Relaxed structures: R-3m RbLaS2(10-14) on P63/mmc MoTe2(0001)

3 cells of RbLaS2(10-14) on 11 of MoTe2(0001), with [20-2-1] along [5-4-10]; the film is strained by +4.6% and −2.1% in the plane and −0.4% along its normal. The learned potential PET-MAD placed the film on the substrate, for up to three pairs of terminations. DFT then relaxed up to 6 Å on each side of the interface, with the rest of the substrate held and the rest of the film rigid, and the same atoms of each slab alone.

The interface (18 La, 44 Mo, 18 Rb, 36 S and 88 Te atoms), relaxed in r2SCAN+rVV10:
204
Lattice="-1.7729 9.2123 0 -12.4104 -3.0708 0 0 0 57.6" pbc="T T F"
Te -10.642 -2.047 6.885
Te -12.415 1.024 6.885
Te -8.87 1.024 6.885
Te -5.324 1.024 6.885
Te -1.778 1.024 6.885
Te -10.642 4.094 6.885
Te -7.097 4.094 6.885
Te -3.551 4.094 6.885
Te -8.87 7.165 6.885
Te -5.324 7.165 6.885
Te -1.778 7.165 6.885
Mo -12.417 -1.023 8.675
Mo -8.872 -1.023 8.675
Mo -5.326 -1.023 8.675
Mo -10.644 2.048 8.675
Mo -7.099 2.048 8.675
Mo -3.553 2.048 8.675
Mo -12.417 5.119 8.675
Mo -8.872 5.119 8.675
Mo -5.326 5.119 8.675
Mo -1.78 5.119 8.675
Mo -3.553 8.19 8.675
Te -10.643 -2.047 10.469
Te -12.416 1.024 10.469
Te -8.87 1.023 10.469
Te -5.325 1.024 10.469
Te -1.779 1.024 10.469
Te -10.643 4.094 10.469
Te -7.098 4.094 10.469
Te -3.552 4.094 10.469
Te -8.87 7.165 10.469
Te -5.325 7.165 10.469
Te -1.779 7.165 10.469
Te -12.41 -1.024 13.947
Te -8.865 -1.024 13.947
Te -5.319 -1.024 13.947
Te -10.637 2.047 13.947
Te -7.092 2.047 13.947
Te -3.546 2.047 13.947
Te -12.41 5.118 13.947
Te -8.865 5.118 13.947
Te -5.319 5.118 13.947
Te -1.773 5.118 13.947
Te -3.546 8.189 13.947
Mo -10.637 -2.047 15.742
Mo -12.41 1.024 15.742
Mo -8.865 1.024 15.742
Mo -5.319 1.024 15.742
Mo -1.773 1.024 15.742
Mo -10.637 4.094 15.742
Mo -7.092 4.094 15.742
Mo -3.546 4.094 15.742
Mo -8.865 7.165 15.742
Mo -5.319 7.165 15.742
Mo -1.773 7.165 15.742
Te -12.41 -1.024 17.537
Te -8.865 -1.024 17.537
Te -5.319 -1.024 17.537
Te -10.637 2.047 17.537
Te -7.092 2.047 17.537
Te -3.546 2.047 17.537
Te -12.41 5.118 17.537
Te -8.865 5.118 17.537
Te -5.319 5.118 17.537
Te -1.773 5.118 17.537
Te -3.546 8.189 17.537
Te -10.637 -2.047 21.066
Te -12.41 1.024 21.066
Te -8.865 1.024 21.066
Te -5.319 1.024 21.066
Te -1.773 1.024 21.066
Te -10.637 4.094 21.066
Te -7.092 4.094 21.066
Te -3.546 4.094 21.066
Te -8.865 7.165 21.066
Te -5.319 7.165 21.066
Te -1.773 7.165 21.066
Mo -12.41 -1.024 22.862
Mo -8.865 -1.024 22.862
Mo -5.319 -1.024 22.862
Mo -10.637 2.047 22.862
Mo -7.092 2.047 22.862
Mo -3.546 2.047 22.862
Mo -12.41 5.118 22.862
Mo -8.865 5.118 22.862
Mo -5.319 5.118 22.862
Mo -1.773 5.118 22.862
Mo -3.546 8.189 22.862
Te -10.637 -2.047 24.657
Te -12.41 1.024 24.657
Te -8.865 1.024 24.657
Te -5.319 1.024 24.657
Te -1.773 1.024 24.657
Te -10.637 4.094 24.657
Te -7.092 4.094 24.657
Te -3.546 4.094 24.657
Te -8.865 7.165 24.657
Te -5.319 7.165 24.657
Te -1.773 7.165 24.657
Te -5.325 -1.025 28.137
Te -7.104 2.049 28.148
Te -3.545 2.048 28.131
Te -5.325 5.123 28.132
Te -3.547 8.2 28.149
Te -12.401 -1.011 28.162
Te -8.867 -1.02 28.168
Te -10.639 2.062 28.178
Te -12.421 5.126 28.173
Te -8.885 5.119 28.153
Te -1.764 5.13 28.157
Mo -5.319 1.026 29.928
Mo -1.778 1.04 29.94
Mo -7.099 4.105 29.932
Mo -3.552 4.092 29.919
Mo -8.855 7.16 29.945
Mo -5.327 7.169 29.93
Mo -10.641 -2.041 29.964
Mo -12.411 1.028 29.962
Mo -8.862 1.028 29.962
Mo -10.65 4.113 29.974
Mo -1.796 7.176 29.959
Te -8.843 -1.028 31.745
Te -5.308 -1.011 31.73
Te -7.071 2.059 31.723
Te -3.556 2.051 31.724
Te -5.319 5.12 31.715
Te -1.801 5.118 31.733
Te -3.576 8.213 31.736
Te -12.418 -1.024 31.755
Te -10.633 2.06 31.755
Te -12.444 5.125 31.761
Te -8.857 5.12 31.753
S -6.76 6.032 35.029
Rb -12.535 1.716 35.083
Rb -8.417 2.788 35.103
Rb -4.242 3.794 35.077
S -10.864 5.017 35.074
S -2.597 7.027 35.081
La -7.484 -1.853 35.25
S -5.854 0.608 35.348
S -1.725 1.595 35.347
La -13.384 6.297 35.27
La -5.108 8.353 35.259
S -10.022 -0.43 35.361
S -11.648 -2.714 38.087
S -7.508 -1.68 38.071
S -3.376 -0.668 38.077
La -10.029 -0.246 38.227
La -5.891 0.784 38.219
La -1.755 1.8 38.222
Rb -6.785 5.347 38.244
Rb -10.922 4.321 38.261
Rb -2.647 6.367 38.269
S -12.541 1.165 38.421
S -8.403 2.193 38.422
S -4.263 3.218 38.419
S -10.049 -0.163 41.146
S -5.912 0.86 41.146
S -1.775 1.884 41.146
La -12.543 1.272 41.338
La -8.406 2.296 41.338
La -4.269 3.319 41.338
Rb -13.431 5.877 41.338
Rb -9.295 6.901 41.338
Rb -5.158 7.924 41.338
S -10.902 3.73 41.529
S -6.765 4.754 41.529
S -2.628 5.777 41.529
S -12.514 1.386 44.251
S -8.377 2.41 44.251
S -4.24 3.433 44.251
Rb -9.987 -0.763 44.443
Rb -5.85 0.261 44.443
Rb -1.713 1.285 44.443
La -10.871 3.845 44.443
La -6.734 4.868 44.443
La -2.598 5.892 44.443
S -13.367 5.28 44.634
S -9.23 6.303 44.634
S -5.093 7.327 44.634
S -10.879 3.933 47.365
S -6.742 4.957 47.365
S -2.605 5.981 47.365
Rb -12.505 0.789 47.52
Rb -8.368 1.813 47.52
Rb -4.231 2.836 47.52
La -13.386 5.338 47.551
La -9.249 6.362 47.551
La -5.112 7.386 47.551
S -9.999 -1.388 47.659
S -5.862 -0.365 47.659
S -1.725 0.659 47.659
La -10.035 -1.171 50.445
La -5.898 -0.148 50.445
La -1.761 0.876 50.445
S -13.424 5.55 50.414
S -9.287 6.573 50.414
S -5.151 7.597 50.414
S -12.527 0.104 50.728
S -8.39 1.128 50.728
S -4.254 2.152 50.728
Rb -10.893 3.345 50.713
Rb -6.756 4.369 50.713
Rb -2.62 5.392 50.713

The strained slab of R-3m RbLaS2(10-14) alone (18 La, 18 Rb and 36 S atoms), relaxed in r2SCAN+rVV10:
72
Lattice="-1.7729 9.2123 0 -12.4104 -3.0708 0 0 0 28.8" pbc="T T F"
Rb -12.522 1.744 6.543
Rb -8.381 2.771 6.54
Rb -4.245 3.794 6.541
S -10.889 4.987 6.553
S -6.752 6.011 6.553
S -2.616 7.034 6.553
La -13.386 6.274 6.835
La -9.249 7.298 6.835
La -5.113 8.322 6.835
S -9.996 -0.459 6.853
S -5.859 0.564 6.853
S -1.722 1.588 6.853
S -11.649 -2.717 9.624
S -7.513 -1.693 9.624
S -3.376 -0.67 9.624
La -10.033 -0.238 9.733
La -5.897 0.786 9.734
La -1.76 1.81 9.734
Rb -10.915 4.317 9.776
Rb -6.776 5.34 9.775
Rb -2.64 6.364 9.776
S -12.541 1.166 9.919
S -8.404 2.19 9.919
S -4.267 3.213 9.919
S -10.056 -0.176 12.658
S -5.919 0.847 12.658
S -1.782 1.871 12.658
La -12.55 1.259 12.849
La -8.413 2.283 12.849
La -4.276 3.306 12.849
Rb -13.438 5.864 12.849
Rb -9.301 6.888 12.849
Rb -5.164 7.911 12.849
S -10.909 3.717 13.04
S -6.772 4.741 13.04
S -2.635 5.764 13.04
S -12.521 1.373 15.763
S -8.384 2.397 15.763
S -4.247 3.42 15.763
Rb -9.993 -0.775 15.954
Rb -5.857 0.248 15.954
Rb -1.72 1.272 15.954
La -10.878 3.832 15.954
La -6.741 4.856 15.954
La -2.604 5.879 15.954
S -13.374 5.267 16.145
S -9.237 6.29 16.145
S -5.1 7.314 16.145
S -10.886 3.92 18.876
S -6.749 4.944 18.876
S -2.612 5.968 18.876
Rb -12.512 0.776 19.032
Rb -8.375 1.8 19.032
Rb -4.238 2.824 19.032
La -13.392 5.325 19.063
La -9.256 6.349 19.063
La -5.119 7.373 19.063
S -10.005 -1.401 19.17
S -5.869 -0.378 19.17
S -1.732 0.646 19.17
S -13.431 5.537 21.926
S -9.294 6.561 21.926
S -5.157 7.584 21.926
La -10.041 -1.184 21.957
La -5.905 -0.16 21.957
La -1.768 0.863 21.957
S -12.534 0.092 22.239
S -8.397 1.115 22.239
S -4.26 2.139 22.239
Rb -10.9 3.332 22.225
Rb -6.763 4.356 22.225
Rb -2.626 5.38 22.225
